Relaxed surfaces of CdV4O11 (C2/m)

Miller indices refer to the conventional cell with roughly a = 9.9 Å, b = 3.6 Å, c = 13.2 Å, beta = 108.8°. A slab's termination, or an adsorbate's site, needn't be the most stable one. Unless it was free, the lattice is the bulk crystal's, which may come from another functional.

A (100) slab (3 Cd, 33 O and 12 V atoms), relaxed in r2SCAN:
48
Lattice="3.5766 0 0 0 13.1911 0 0 0 29.7168" pbc="T T F"
O 0 7.995 7.312
O 1.788 0.353 8.364
V 0 7.801 8.867
O 0 6.093 9.216
O 1.788 8.088 9.422
V 1.788 0.096 9.908
O 0 9.568 9.864
Cd 1.788 5.118 10.111
O 1.788 11.553 10.179
O 0 0.417 10.427
V 1.788 9.784 10.41
O 0 3.786 10.7
O 1.788 1.837 10.887
V 0 2.199 11.31
O 1.788 6.29 12.018
O 1.788 9.492 11.953
O 0 2.237 12.932
O 0 11.995 13.022
V 1.788 6.226 13.639
O 1.788 4.609 14.105
O 0 6.57 14.098
O 1.788 7.956 14.644
V 0 11.729 14.569
Cd 0 3.394 14.858
O 0 9.989 14.858
V 0 8.249 15.148
O 1.788 12.023 15.073
O 0 0.217 15.619
O 1.788 2.179 15.611
V 1.788 0.561 16.078
O 0 7.983 16.695
O 0 4.55 16.785
O 1.788 0.498 17.698
O 1.788 10.486 17.764
V 0 4.588 18.407
O 1.788 4.951 18.83
O 0 3.002 19.017
O 0 6.37 19.29
V 1.788 10.194 19.307
O 1.788 8.426 19.537
Cd 1.788 1.67 19.605
V 1.788 6.691 19.809
O 0 10.41 19.853
O 1.788 11.89 20.295
O 0 0.695 20.501
V 0 12.178 20.85
O 1.788 6.435 21.352
O 0 11.984 22.405

A (20-1) slab (6 Cd, 66 O and 24 V atoms), relaxed in r2SCAN:
96
Lattice="7.1531 0 0 1.7883 12.5037 0 0 0 29.4083" pbc="T T F"
O 3.566 1.006 7.391
O 7.158 1.036 7.424
Cd 7.151 6.411 8.139
O 1.7 5.205 8.278
O 5.451 5.204 8.267
O 7.158 8.504 8.442
O 3.561 8.225 8.571
V 3.573 1.483 8.882
V 7.151 1.491 8.923
O 3.572 3.454 9.041
O 1.795 1.953 9.23
O 5.352 1.961 9.213
O 7.151 3.424 9.181
V 1.804 3.955 9.381
V 5.343 3.957 9.374
O 3.589 0.055 9.938
O 7.133 0.065 9.974
V 3.571 8.631 10.098
V 7.15 8.725 10.081
O 3.57 10.622 10.408
O 1.769 9.121 10.493
O 5.375 9.124 10.472
O 7.151 10.628 10.54
O 7.15 7.191 10.81
O 1.816 4.567 10.889
O 5.331 4.571 10.88
V 1.81 11.059 10.869
V 5.335 11.065 10.852
O 3.571 7.208 11.037
Cd 1.796 6.386 12.174
Cd 5.353 6.395 12.168
O 1.795 1.47 12.262
O 5.356 1.489 12.277
O 1.866 11.361 12.409
O 5.279 11.383 12.389
O 7.141 5.557 13.325
O 3.587 5.577 13.419
O 5.424 8.256 13.421
O 1.733 8.207 13.481
V 1.789 1.799 13.796
V 5.363 1.8 13.815
O 7.155 2.277 14.141
O 1.788 3.756 14.118
O 3.573 2.268 14.161
O 5.364 3.754 14.201
V 7.158 4.264 14.413
V 3.569 4.257 14.455
O 1.779 0.282 14.711
O 5.374 0.27 14.698
V 1.784 8.792 14.996
V 5.372 8.8 14.953
O 3.578 9.303 15.207
O 5.369 10.789 15.248
O 7.153 9.3 15.29
O 1.786 10.779 15.267
V 3.579 11.257 15.593
V 7.153 11.258 15.612
O 7.208 4.85 15.928
O 3.517 4.8 15.988
O 5.355 7.479 15.99
O 1.8 7.5 16.084
O 3.662 1.673 17.019
O 7.075 1.696 16.999
O 3.586 11.567 17.131
O 7.146 11.587 17.146
Cd 3.588 6.662 17.24
Cd 7.146 6.671 17.234
O 5.37 5.848 18.371
V 7.132 1.997 18.539
O 3.61 8.486 18.528
O 7.125 8.49 18.519
V 3.606 1.991 18.556
O 1.792 5.865 18.598
O 1.791 2.428 18.868
O 3.567 3.932 18.936
O 7.172 3.936 18.916
O 5.372 2.434 19.001
V 1.792 4.331 19.328
V 5.371 4.426 19.311
O 7.173 0.488 19.434
O 3.564 0.497 19.47
V 3.599 9.1 20.034
V 7.137 9.101 20.027
O 1.79 9.632 20.227
O 3.589 11.096 20.196
O 7.146 11.103 20.179
O 5.369 9.603 20.367
V 1.791 11.566 20.485
V 5.368 11.573 20.527
O 5.38 4.832 20.837
O 1.784 4.553 20.966
O 3.491 7.853 21.142
O 7.242 7.851 21.131
Cd 1.79 6.645 21.269
O 1.783 12.02 21.984
O 5.376 12.05 22.017
